Relaxed crystal structures

Ba3InN (C2/m), relaxed in r2SCANh:
{"group": "C2/m", "cell": {"a": 13.493, "b": 7.955, "c": 6.814, "beta": 95.62}, "sites": [["Ba", "4i", 0.1531, 0, 0.2832], ["Ba", "8j", 0.0789, 0.2283, 0.7665], ["In", "4i", 0.3402, 0, 0.747], ["N", "2a", 0, 0, 0], ["N", "2c", 0, 0, 0.5]]}
